Relaxed structures: amorphous SiO2/HfO2 with an oxide layer of 50% Al and 50% Ti

Each slab has the added oxide between SiO2 below and HfO2 above. Learned potentials melted, quenched and relaxed it. DFT then relaxed only its middle, for up to 12 steps.

A slab (Al4Hf24O110Si24Ti4), relaxed in r2SCAN:
166
Lattice="10.5 0 0 0 10.5 0 0 0 29" pbc="T T F"
O 7.074 5.351 5.395
O 8.519 3.264 5.466
O 4.987 6.878 5.555
O 9.658 9.838 5.587
O 0.181 1.954 5.734
O 0.359 4.674 5.747
O 5.812 2.971 5.833
O 2.232 6.563 5.825
O 10.15 7.222 5.758
O 7.643 7.976 5.836
O 3.707 4.437 5.87
Si 6.57 6.749 6.045
Si 7.146 3.866 6.064
Si 9.993 3.36 6.158
Si 3.713 6.039 6.218
Si 0.732 6.16 6.326
Si 9.18 8.419 6.262
Si 0.029 0.477 6.386
O 3.584 1.677 6.478
Si 4.358 3.107 6.567
O 1.559 10.446 6.594
Si 2.772 0.63 7.437
O 6.54 6.491 7.634
O 7.267 3.893 7.688
O 9.779 0.637 7.831
O 9.819 3.483 7.769
O 3.912 6.239 7.822
O 9.44 8.628 7.881
O 0.684 6.24 7.956
O 3.672 9.899 8.038
O 4.418 3.445 8.137
Si 8.556 4.02 8.643
Si 5.299 6.483 8.646
O 2.139 1.494 8.665
Si 9.726 9.904 8.907
O 8.817 5.601 8.966
Si 10.369 6.123 9.342
O 5.076 7.932 9.323
Si 4.056 9.18 9.464
O 8.269 10.129 9.627
Si 4.606 3.794 9.673
O 5.327 5.254 9.748
O 0.466 9.928 9.903
Si 2.309 2.184 10.116
O 8.265 3.26 10.059
O 3.069 3.644 10.18
O 0.213 7.46 10.189
O 5.129 10.249 10.201
O 0.462 4.984 10.313
O 2.72 8.739 10.291
O 5.39 2.549 10.416
O 0.84 2.483 10.646
Si 1.125 8.697 10.773
Si 4.831 1.142 11.067
O 3.213 1.222 11.089
Ti 7.364 9.85 11.127
O 7.589 8.045 11.204
Si 0.604 3.878 11.45
Si 8.144 3.737 11.627
O 7.579 5.24 11.586
O 8.511 0.157 12.156
O 9.669 3.663 12.219
Si 7.356 6.74 12.173
O 5.741 0.764 12.338
O 0.886 8.851 12.334
O 5.78 6.879 12.532
O 7.567 2.671 12.707
O 1.596 4.133 12.671
O 0.69 1.573 13.083
Ti 9.504 1.396 13.248
O 8.294 6.894 13.451
Al 6.237 1.936 13.64
O 4.942 3.069 13.835
O 3.894 8.149 13.79
Si 5.366 7.512 13.957
Al 0.564 9.161 14.03
Hf 1.253 3.194 14.389
O 6.401 8.696 14.449
O 9.658 10.292 14.375
O 2.009 9.688 14.819
O 2.851 4.703 14.948
O 6.809 0.966 15.03
O 9.674 2.297 14.974
Si 3.948 3.457 15.04
O 2.804 2.273 15.147
O 5.397 6.326 15.056
Hf 8.428 7.935 15.131
O 10.384 7.949 15.128
Si 3.182 8.679 15.149
O 7.484 4.076 15.624
O 0.429 4.529 15.761
Al 6.087 9.998 15.888
O 2.667 7.402 16.017
Hf 8.829 0.598 16.101
O 4.393 9.299 16.084
Ti 6.479 5.463 16.239
O 4.876 3.721 16.339
Ti 1.846 5.778 16.353
O 7.886 6.598 16.391
O 7.749 9.467 16.394
Hf 9.152 3.764 16.553
O 10.093 10.388 17.479
O 8.74 2.017 17.551
O 5.677 0.119 17.661
O 2.823 5.014 17.717
O 0.907 6.68 17.75
O 2.352 10.33 17.916
O 5.888 5.581 17.963
O 9.194 4.825 18.082
Hf 0.773 8.832 18.174
Hf 4.682 3.939 18.304
Hf 4.166 9.234 18.264
O 6.309 2.954 18.858
O 5.313 7.899 19.033
O 9.64 8.127 18.986
O 3.765 2.379 19.096
O 2.534 8.09 19.07
Hf 9.576 1.009 19.241
O 0.617 2.243 19.181
Hf 2.251 1.17 19.411
Hf 5.911 1.157 19.383
Hf 2.337 6.16 19.372
Hf 9.389 6.239 19.4
Al 5.901 6.386 19.651
O 7.693 0.352 19.851
O 4.248 5.342 19.898
O 0.611 10.224 19.89
O 4.175 10.453 19.911
O 0.647 5.355 19.998
O 7.534 5.737 19.984
O 2.382 1.221 21.567
O 5.887 1.217 21.566
O 9.385 1.22 21.57
O 2.382 6.471 21.568
O 5.887 6.468 21.563
O 9.388 6.469 21.564
O 2.385 3.942 21.763
O 5.885 3.94 21.756
O 9.386 3.941 21.765
O 2.384 9.193 21.765
O 5.886 9.19 21.759
O 9.384 9.192 21.76
Hf 4.135 5.056 22.047
Hf 7.636 5.055 22.046
Hf 4.136 10.305 22.049
Hf 0.636 5.057 22.052
Hf 0.633 10.307 22.052
Hf 7.635 10.307 22.05
Hf 5.885 2.47 23.149
Hf 5.886 7.718 23.149
Hf 9.384 7.718 23.149
Hf 2.385 2.469 23.152
Hf 9.384 2.469 23.156
Hf 2.384 7.72 23.153
O 0.635 1.175 23.527
O 4.135 1.173 23.521
O 7.635 1.175 23.526
O 0.633 6.424 23.526
O 4.137 6.422 23.522
O 7.636 6.424 23.519
O 0.635 3.617 23.579
O 4.136 3.615 23.575
O 7.631 3.617 23.576
O 0.632 8.867 23.577
O 4.136 8.864 23.576
O 7.634 8.866 23.577

A slab (Al4Hf24O110Si24Ti4), relaxed in r2SCAN:
166
Lattice="10.5 0 0 0 10.5 0 0 0 29" pbc="T T F"
O 1.726 0.815 5.397
O 8.563 4.352 5.451
O 8.873 7.211 5.53
O 9.904 9.843 5.518
O 4.494 1.259 5.596
O 7.326 1.817 5.721
O 9.898 2.016 5.755
O 2.766 3.223 5.778
O 5.592 3.574 6.002
Si 0.227 0.651 6.059
Si 2.967 1.622 6.09
Si 8.563 2.838 6.137
Si 8.208 5.837 6.107
O 6.58 5.995 6.06
Si 5.797 2.002 6.264
O 1.761 5.754 6.283
Si 9.53 8.482 6.346
Si 2.728 4.519 6.732
Si 5.654 4.928 6.868
O 0.451 7.987 6.9
O 4.114 5.325 6.994
Si 1.43 6.865 7.434
O 8.553 8.902 7.559
O 0.432 0.506 7.675
O 2.876 1.287 7.684
O 8.64 5.703 7.678
O 5.712 1.647 7.835
O 8.455 3.114 7.75
O 2.188 3.916 8.147
O 2.737 7.598 8.065
O 6.353 4.644 8.314
Si 7.969 4.474 8.524
Si 1.719 0.686 8.659
O 0.811 6.047 8.686
O 6.681 10.021 8.977
Si 8.082 9.222 9.057
O 2.137 9.777 9.212
Si 5.96 0.931 9.252
Si 1.702 4.888 9.374
Si 2.516 8.267 9.535
O 8.098 7.775 9.805
O 9.058 10.165 9.95
O 1.806 1.597 10.02
O 8.378 4.487 10.068
O 2.922 5.565 10.144
O 6.909 1.887 10.155
O 4.695 0.565 10.263
O 3.881 8.224 10.339
O 0.732 4.107 10.41
O 1.299 7.848 10.552
O 6.085 7.579 11.297
Si 7.648 7.572 11.342
Si 2.401 2.158 11.409
O 3.462 3.352 11.489
Si 9.129 10.172 11.574
Si 8.29 4.612 11.675
Si 4.58 7.831 11.723
Si 7.155 1.927 11.759
Al 3.207 5.134 11.803
Si 4.686 0.311 11.877
Si 0.66 4.043 12.037
O 7.999 6.155 12.039
Si 0.896 8.384 12.009
O 0.175 9.885 11.956
O 8.509 1.077 12.109
O 8.194 8.912 12.146
O 7.231 3.484 12.203
O 3.182 0.947 12.386
O 1.112 2.482 12.366
O 5.894 1.196 12.489
O 9.634 4.222 12.467
O 4.095 6.498 12.471
O 4.714 9.317 12.486
O 1.697 5.04 12.727
O 10.306 7.443 12.728
O 2.211 8.503 12.947
Al 2.799 1.048 14.222
Al 9.629 8.007 14.196
Al 2.16 8.614 14.648
O 9.403 9.712 14.603
O 4.36 0.476 14.823
O 1.672 10.323 14.879
O 2.3 2.496 14.982
O 0.732 7.752 15.24
O 10.086 4.818 15.431
O 8.682 7.267 15.449
Ti 10.468 10.384 15.814
O 10.099 1.598 15.929
Hf 0.783 3.234 15.884
O 3.4 8.498 15.922
Ti 4.837 9.703 15.935
O 6.434 8.899 16.111
Ti 0.338 6.198 16.247
O 1.825 5.002 16.445
Hf 8.068 8.21 17.015
O 9.709 9.532 17.36
O 4.343 10.325 17.649
O 9.571 6.402 17.691
O 1.412 2.822 17.8
O 7.212 0.159 17.923
O 9.306 3.272 17.919
O 4.099 6.723 17.91
O 7.003 6.657 17.912
O 1.524 6.952 17.898
O 1.712 10.241 17.88
O 6.845 3.244 17.997
O 3.927 3.257 17.973
Hf 2.934 8.467 18.125
Hf 2.959 5.075 18.18
Hf 2.932 1.446 18.326
Hf 8.166 4.935 18.344
Ti 8.005 1.707 18.39
Hf 0.173 9.996 19.322
O 9.6 1.283 19.381
Hf 0.216 3.139 19.426
Hf 5.578 6.824 19.404
Hf 5.754 10.211 19.397
Hf 5.416 3.286 19.459
Hf 0.198 6.756 19.475
O 4.389 8.61 19.51
O 9.599 8.375 19.634
O 4.44 1.412 19.657
O 1.65 4.897 19.728
O 4.429 5.047 19.699
O 9.6 4.965 19.776
O 1.679 1.521 19.905
O 6.957 1.586 19.931
O 6.904 4.996 19.91
O 1.679 8.499 19.858
O 6.835 8.534 19.875
O 0.511 3.235 21.54
O 5.761 3.235 21.546
O 0.509 6.737 21.541
O 5.759 6.738 21.546
O 0.509 10.235 21.541
O 5.758 10.236 21.547
O 3.04 3.236 21.739
O 8.288 3.237 21.743
O 3.038 6.736 21.74
O 8.286 6.739 21.744
O 3.037 10.237 21.74
O 8.286 10.237 21.743
Hf 1.926 1.487 22.024
Hf 7.175 1.488 22.031
Hf 1.927 4.985 22.024
Hf 7.177 4.987 22.03
Hf 1.925 8.486 22.024
Hf 7.173 8.488 22.033
Hf 4.512 3.235 23.13
Hf 9.764 3.236 23.128
Hf 4.51 6.735 23.13
Hf 9.762 6.737 23.127
Hf 4.509 10.236 23.131
Hf 9.762 10.236 23.127
O 0.557 1.487 23.495
O 5.806 1.486 23.503
O 0.558 4.984 23.495
O 5.806 4.986 23.5
O 0.557 8.487 23.498
O 5.805 8.486 23.505
O 3.364 1.487 23.553
O 8.617 1.487 23.556
O 3.366 4.986 23.554
O 8.618 4.989 23.555
O 3.364 8.486 23.552
O 8.617 8.488 23.556

A slab (Al4Hf24O110Si24Ti4), relaxed in r2SCAN:
166
Lattice="10.5 0 0 0 10.5 0 0 0 29" pbc="T T F"
O 9.453 1.031 5.436
O 2.692 1.472 5.448
O 0.976 9.902 5.428
O 9.105 8.671 5.635
O 3.424 9.337 5.621
O 3.265 4.152 5.671
O 4.354 6.725 5.694
O 8.498 3.562 5.817
Si 9.963 10.041 5.947
Si 2.359 10.477 6.043
O 0.69 3.065 6.066
O 5.934 4.643 6.106
Si 9.647 2.476 6.231
Si 2.338 2.895 6.198
O 8.193 6.123 6.161
Si 4.397 5.188 6.309
Si 4.208 8.184 6.441
Si 7.524 4.675 6.546
O 5.645 8.907 6.719
Si 8.807 7.499 6.768
O 10.143 7.243 7.631
O 9.979 10.101 7.569
O 2.252 0.192 7.675
O 9.347 2.107 7.794
O 2.799 2.696 7.755
O 3.351 7.867 7.794
O 7.481 0.161 7.921
O 3.961 5.355 7.877
O 7.769 8.031 7.875
Si 6.704 9.219 7.904
O 7.533 4.379 8.132
Si 9.003 0.622 8.351
Si 2.952 1.328 8.619
Si 3.072 6.487 8.629
O 1.5 6.109 8.763
O 4.458 0.77 8.883
Si 0.243 7.067 9.1
O 5.97 9.138 9.334
Si 7.232 4.296 9.684
O 9.085 0.285 9.902
O 0.633 8.372 9.945
O 6.237 3.122 9.999
Si 5.014 10.243 10.014
O 2.414 1.62 10.13
O 9.694 6.349 10.118
O 3.593 6.788 10.126
O 6.964 5.839 10.232
O 8.631 4.225 10.666
O 3.851 9.405 10.731
O 10.394 2.165 10.829
O 5.802 0.716 11.021
Si 8.409 5.892 10.97
Si 9.831 0.711 11.269
Si 5.734 2.298 11.331
O 1.797 3.913 11.295
Si 3.621 7.898 11.317
Si 2.66 2.507 11.51
Ti 0.011 3.76 11.484
O 4.248 2.841 11.589
Si 0.778 8.703 11.554
O 0.603 10.297 11.613
O 2.156 8.043 12.025
O 8.777 0.786 12.43
O 4.698 7.475 12.4
O 6.794 2.584 12.5
O 8.485 6.222 12.508
O 10.119 8.148 12.537
O 2.213 1.893 12.926
O 10.143 3.538 13.187
Si 7.583 1.396 13.347
Si 9.588 6.975 13.501
O 6.543 0.238 13.663
O 0.288 5.913 13.773
Ti 4.816 7.202 14.228
Si 10.469 4.468 14.516
O 6.172 6.082 14.506
O 8.241 2.104 14.626
O 3.331 6.413 14.93
O 8.855 7.289 14.887
Hf 2.386 1.948 14.954
Al 5.497 10.394 14.983
O 4.227 1.107 15.063
O 5.064 8.744 15.062
O 1.293 3.899 15.245
O 8.899 10.013 15.313
O 9.19 4.643 15.444
O 3.751 3.399 15.598
O 1.36 0.565 15.804
Hf 7.455 5.531 15.886
Al 5.163 2.398 16.081
O 6.396 3.768 16.216
Hf 2.9 5.102 16.25
O 6.32 0.814 16.314
Hf 8.403 1.158 16.337
Ti 8.745 8.614 16.36
O 7.187 7.478 16.844
O 9.966 1.67 17.469
O 10.235 8.585 17.466
O 4.412 5.108 17.582
O 2.37 2.065 17.738
O 8.021 9.845 17.721
Hf 1.201 0.502 17.838
O 1.926 6.106 17.756
O 5.026 2.196 17.892
O 7.668 5.33 17.932
O 2.215 9.113 18.025
O 7.54 2.133 18.11
O 5.446 9.333 18.141
Hf 6.23 3.873 18.375
Al 1.177 7.617 18.429
Al 6.294 7.764 18.394
Ti 6.218 0.519 18.497
O 4.801 7.252 19.227
O 10.057 3.914 19.268
Hf 9.124 2.159 19.399
Hf 3.51 2.283 19.404
Hf 3.455 5.624 19.374
O 10.167 7.232 19.444
Hf 3.718 9.191 19.409
Hf 9.051 9.155 19.41
O 10.21 0.295 19.491
Hf 9.006 5.515 19.482
O 4.859 0.551 19.722
O 7.531 7.619 19.7
O 2.372 0.462 19.812
O 4.843 3.987 19.782
O 7.551 0.339 19.9
O 2.334 3.942 19.883
O 2.333 7.454 19.899
O 7.593 3.896 19.953
O 3.48 2.178 21.523
O 8.731 2.177 21.525
O 3.48 5.672 21.521
O 8.729 5.674 21.526
O 3.479 9.177 21.519
O 8.728 9.175 21.524
O 0.952 2.18 21.72
O 6.202 2.173 21.713
O 0.951 5.676 21.717
O 6.202 5.67 21.718
O 0.951 9.177 21.719
O 6.201 9.171 21.715
Hf 2.067 0.428 22.005
Hf 7.317 0.423 22.006
Hf 2.07 3.928 22.007
Hf 7.32 3.922 22.006
Hf 2.065 7.426 22.003
Hf 7.316 7.421 22.007
Hf 4.734 2.171 23.107
Hf 9.983 2.177 23.11
Hf 4.731 5.669 23.107
Hf 9.982 5.674 23.11
Hf 4.729 9.171 23.104
Hf 9.979 9.175 23.109
O 0.628 0.427 23.531
O 3.436 0.423 23.478
O 5.878 0.422 23.528
O 8.686 0.425 23.481
O 0.631 3.928 23.536
O 3.439 3.926 23.483
O 5.881 3.918 23.532
O 8.688 3.925 23.483
O 0.627 7.424 23.532
O 3.435 7.427 23.474
O 5.876 7.42 23.53
O 8.684 7.428 23.481

A slab (Al4Hf24O110Si24Ti4), relaxed in r2SCAN:
166
Lattice="10.5 0 0 0 10.5 0 0 0 29" pbc="T T F"
O 9.097 1.572 5.344
O 8.231 4.339 5.432
O 7.171 6.848 5.434
O 8.261 9.441 5.489
O 0.413 10.182 5.733
Si 9.341 0.075 5.995
Si 8.939 3.014 6.136
O 5.529 4.785 6.104
Si 7.1 5.345 6.114
Si 7.196 8.347 6.122
O 5.653 8.899 6.139
O 3.192 10.084 6.085
O 5.599 0.946 6.318
O 10.487 3.394 6.646
O 2.897 3.779 6.557
Si 4.717 10.113 6.705
Si 1.708 10.411 6.717
O 1.726 1.472 7.155
O 7.702 2.66 7.159
Si 1.526 3.075 7.221
Si 4.393 4.19 7.163
Si 6.295 1.896 7.456
O 9.164 0.213 7.613
O 7.541 5.536 7.674
O 7.702 8.119 7.651
O 5.116 2.912 7.858
O 1.435 9.415 7.973
O 4.487 10.1 8.314
O 4.138 5.215 8.395
O 6.744 0.899 8.648
Si 7.386 6.855 8.618
O 1.603 3.578 8.754
Si 8.28 0.438 8.933
O 5.848 6.997 9.117
Si 4.743 5.969 9.636
Si 1.547 9.156 9.594
O 9.029 1.584 9.794
O 8.345 6.644 9.878
O 1.286 7.594 9.901
Si 4.419 10.249 9.937
O 8.077 9.681 9.957
O 2.95 9.653 10.219
Si 1.741 3.601 10.347
O 5.52 4.841 10.456
O 3.571 6.653 10.468
O 4.553 1.22 10.635
O 0.452 9.88 10.571
O 1.329 5.107 10.653
O 5.544 9.37 10.677
O 0.713 2.515 10.884
Si 2.008 6.528 10.875
O 3.167 3.307 11.06
Si 9.67 2.163 11.154
Si 7.062 9.411 11.204
Si 8.202 6.632 11.497
Si 4.234 2.32 11.787
O 8.783 3.284 11.811
O 7.395 7.979 11.87
Si 5.782 4.845 12.032
O 7.308 5.383 12.168
O 9.554 6.204 12.191
Si 0.324 10.046 12.18
O 9.934 0.966 12.296
O 7.255 0.027 12.39
O 5.521 3.259 12.386
O 1.883 6.753 12.455
O 4.826 5.846 12.832
Al 9.128 4.629 12.905
O 9.633 9.214 12.987
O 1.639 9.939 13.05
O 3.868 1.789 13.267
O 0.269 3.971 13.409
Ti 8.573 0.015 13.636
Si 1.768 6.541 14.026
O 8.376 4.542 14.524
Ti 4.965 2.642 14.577
O 0.312 6.618 14.637
O 2.832 7.733 14.552
O 9.306 1.523 14.737
Ti 0.185 2.848 14.7
Hf 4.592 6.274 14.75
Al 2.023 9.379 14.686
O 6.485 1.814 14.895
O 2.489 5.32 14.892
O 5.178 4.354 14.992
O 1.789 2.149 15.093
O 6.109 7.394 15.22
O 7.848 9.972 15.29
O 3.075 10.387 15.606
O 0.582 9.211 15.656
Al 0.056 7.644 16.002
Si 2.655 1.3 16.177
Hf 7.909 1.506 16.261
O 10.317 3.742 16.321
O 8.88 7.118 16.311
O 4.084 2.15 16.383
Hf 8.6 4.946 16.354
Hf 7.32 8.375 16.415
Al 2.308 5.531 16.692
O 3.995 6.116 16.809
O 7.528 3.279 17.068
O 1.185 6.86 17.258
O 6.638 0.694 17.642
O 1.745 1.346 17.558
O 7.208 5.63 17.686
O 2.06 4.202 17.841
O 6.096 7.801 17.998
O 9.265 1.426 18.075
O 8.334 9.225 18.123
Hf 0.232 2.893 18.228
Ti 5.258 6.097 18.184
Hf 5.06 1.951 18.258
O 4.093 0.228 18.538
O 5.183 4.097 18.499
O 9.339 4.204 18.77
Hf 7.849 0.384 19.243
Hf 7.393 4.136 19.162
O 9.581 7.225 19.247
Hf 0.956 7.431 19.239
Hf 2.446 0.644 19.436
Hf 7.661 7.664 19.441
O 4.021 6.159 19.474
Hf 3.132 4.375 19.582
O 6.715 2.212 19.739
O 3.677 2.398 19.664
O 1.381 9.372 19.807
O 1.109 2.304 19.916
O 1.441 5.694 19.976
O 6.671 5.89 19.979
O 6.771 9.384 20.043
O 2.588 0.589 21.574
O 7.84 0.597 21.581
O 2.591 4.093 21.575
O 7.841 4.087 21.581
O 2.59 7.591 21.579
O 7.84 7.591 21.58
O 0.061 0.591 21.769
O 5.313 0.593 21.77
O 0.063 4.093 21.772
O 5.313 4.09 21.773
O 0.061 7.592 21.773
O 5.314 7.591 21.774
Hf 1.177 2.342 22.056
Hf 6.43 2.341 22.066
Hf 1.178 5.842 22.061
Hf 6.427 5.84 22.063
Hf 1.178 9.342 22.06
Hf 6.427 9.343 22.061
Hf 3.841 0.59 23.159
Hf 9.093 0.591 23.164
Hf 3.841 4.089 23.162
Hf 9.093 4.09 23.165
Hf 3.842 7.59 23.163
Hf 9.092 7.591 23.163
O 2.547 2.342 23.529
O 7.798 2.344 23.543
O 2.547 5.842 23.536
O 7.798 5.843 23.536
O 2.547 9.345 23.534
O 7.798 9.345 23.534
O 4.988 2.339 23.588
O 10.241 2.34 23.585
O 4.989 5.84 23.588
O 10.239 5.841 23.587
O 4.988 9.341 23.585
O 10.239 9.341 23.587

A slab (Al4Hf24O110Si24Ti4), relaxed in r2SCAN:
166
Lattice="10.5 0 0 0 10.5 0 0 0 29" pbc="T T F"
O 8.244 7.063 5.244
O 8.393 4.509 5.254
O 7.973 9.884 5.329
O 0.347 5.81 5.466
O 7.394 2.097 5.597
O 5.726 4.216 5.729
O 3.001 4.612 5.758
Si 9.213 5.822 5.781
O 9.852 1.128 5.933
Si 7.237 3.66 6.033
Si 8.248 0.815 6.105
Si 8.273 8.459 6.086
O 0.649 3.451 6.176
Si 1.443 4.853 6.269
O 4.195 2.248 6.366
Si 4.308 3.884 6.453
O 9.821 8.393 6.522
Si 0.405 1.994 6.813
O 1.873 1.411 7.063
O 1.326 9.439 7.333
O 9.158 5.789 7.408
Si 3.43 1.327 7.453
O 7.431 8.527 7.501
O 7.485 3.846 7.646
O 3.8 10.243 7.558
O 7.784 0.582 7.659
O 1.698 5.361 7.799
Si 0.031 8.687 7.925
O 4.382 4.26 8.057
O 3.086 7.684 8.12
O 10.147 2.132 8.208
Si 2.68 9.255 8.18
Si 8.338 4.94 8.504
Si 7.905 9.722 8.54
Si 1.965 6.646 8.739
O 0.535 7.417 8.796
O 3.798 1.893 8.925
O 9.495 9.501 8.869
Si 4.384 3.308 9.392
O 9.562 4.268 9.373
Si 9.701 2.691 9.631
O 7.501 5.614 9.736
O 2.461 9.809 9.691
O 5.841 2.905 9.885
O 8.239 2.135 9.997
O 7.179 9.854 9.95
O 2.279 6.262 10.245
O 3.553 3.893 10.623
O 0.144 2.278 10.88
Si 6.972 2.507 10.926
Si 2.583 9.889 11.283
Si 7.684 5.345 11.37
Si 7.698 10.319 11.435
O 9.269 0.134 11.584
O 6.803 1.147 11.819
O 7.188 3.846 11.804
Si 2.367 6.797 11.769
O 2.627 8.368 11.809
O 1.349 0.184 11.918
O 9.204 5.377 11.895
O 3.956 10.491 11.95
Si 0.01 1.09 12.003
O 6.761 6.457 12.103
Si 3.282 4.25 12.181
O 7.465 9.017 12.337
O 3.529 5.862 12.399
O 1.71 4.002 12.531
O 0.996 6.632 12.609
Ti 0.202 5.03 12.897
Si 6.612 7.799 12.974
O 5.082 8.327 13.017
O 4.308 3.436 13.128
Si 4.418 9.752 13.327
O 10.326 1.64 13.507
O 3.057 9.526 14.255
O 5.173 0.168 14.452
O 7.152 7.694 14.483
O 10.275 4.943 14.613
O 8.071 10.473 14.692
Ti 4.438 3.165 14.94
O 10.279 9.445 14.89
Ti 1.459 8.756 15.077
Al 8.491 8.8 15.124
O 1.357 7.069 15.338
Hf 9.835 1.022 15.353
O 3.2 1.869 15.39
O 6.605 5.126 15.631
Al 3.551 0.147 15.674
O 9.068 7.265 15.822
O 3.533 4.332 15.853
Hf 6.652 0.548 16.024
O 8.265 2.061 15.986
O 5.784 2.493 16.078
Ti 10.385 6.02 16.168
O 0.804 1.823 16.49
O 2.063 9.855 16.463
Hf 7.164 6.728 16.616
O 7.36 9.057 16.584
Hf 7.378 3.688 16.786
Hf 2.206 3.17 16.899
O 4.758 0.032 16.952
O 0.817 4.639 17.133
O 8.711 5.218 17.224
O 9.71 0.227 17.495
O 0.499 7.074 17.723
O 5.541 7.639 17.819
Hf 1.265 0.306 18.21
O 6.881 0.579 18.161
O 2.904 1.698 18.194
O 6.445 4.738 18.31
O 2.806 4.464 18.499
O 8.297 7.371 18.452
Al 1.351 5.671 18.562
Hf 7.045 9.007 18.616
O 8.288 3.015 18.662
Hf 4.545 0.631 18.89
Al 9.974 7.744 19.031
O 3.041 9.717 19.016
Hf 8.86 1.112 19.096
Hf 4.622 4.323 19.233
Hf 3.948 7.836 19.305
Hf 8.358 4.96 19.446
O 0.457 9.28 19.361
O 0.358 1.612 19.513
O 5.243 2.43 19.586
O 10.322 5.643 19.638
O 2.223 6.756 19.717
O 5.017 6.135 19.799
O 8.44 9.705 19.844
O 5.44 9.371 19.873
O 7.575 6.457 20.766
O 9.782 7.744 20.905
O 9.166 3.742 21.054
O 4.077 4.182 21.222
O 6.708 0.801 21.331
O 6.606 4.248 21.341
O 4.145 7.652 21.346
Hf 0.003 9.712 21.297
O 4.095 0.803 21.382
O 9.415 0.905 21.36
Hf 0.654 6.271 21.548
O 1.323 4.275 21.565
Hf 5.585 2.529 21.718
Hf 5.691 6.062 21.748
Hf 0.253 2.473 21.825
O 1.395 0.616 21.89
O 1.417 8.22 22.095
Hf 5.492 9.742 22.061
Hf 8.266 7.484 22.419
O 6.291 8.01 22.55
Hf 8.177 4.176 22.743
O 9.57 5.908 22.756
Hf 8.045 0.862 22.896
Hf 2.871 4.278 22.867
O 9.005 9.383 22.858
Hf 2.971 0.998 23.029
Hf 3.111 7.625 23.005
O 6.939 2.615 23.226
O 7.14 5.85 23.245
O 4.218 2.599 23.258
O 4.296 5.89 23.267
O 1.842 6.033 23.309
O 9.414 2.532 23.378
O 1.74 2.608 23.43
O 3.672 9.579 23.453
O 6.429 10.419 23.636
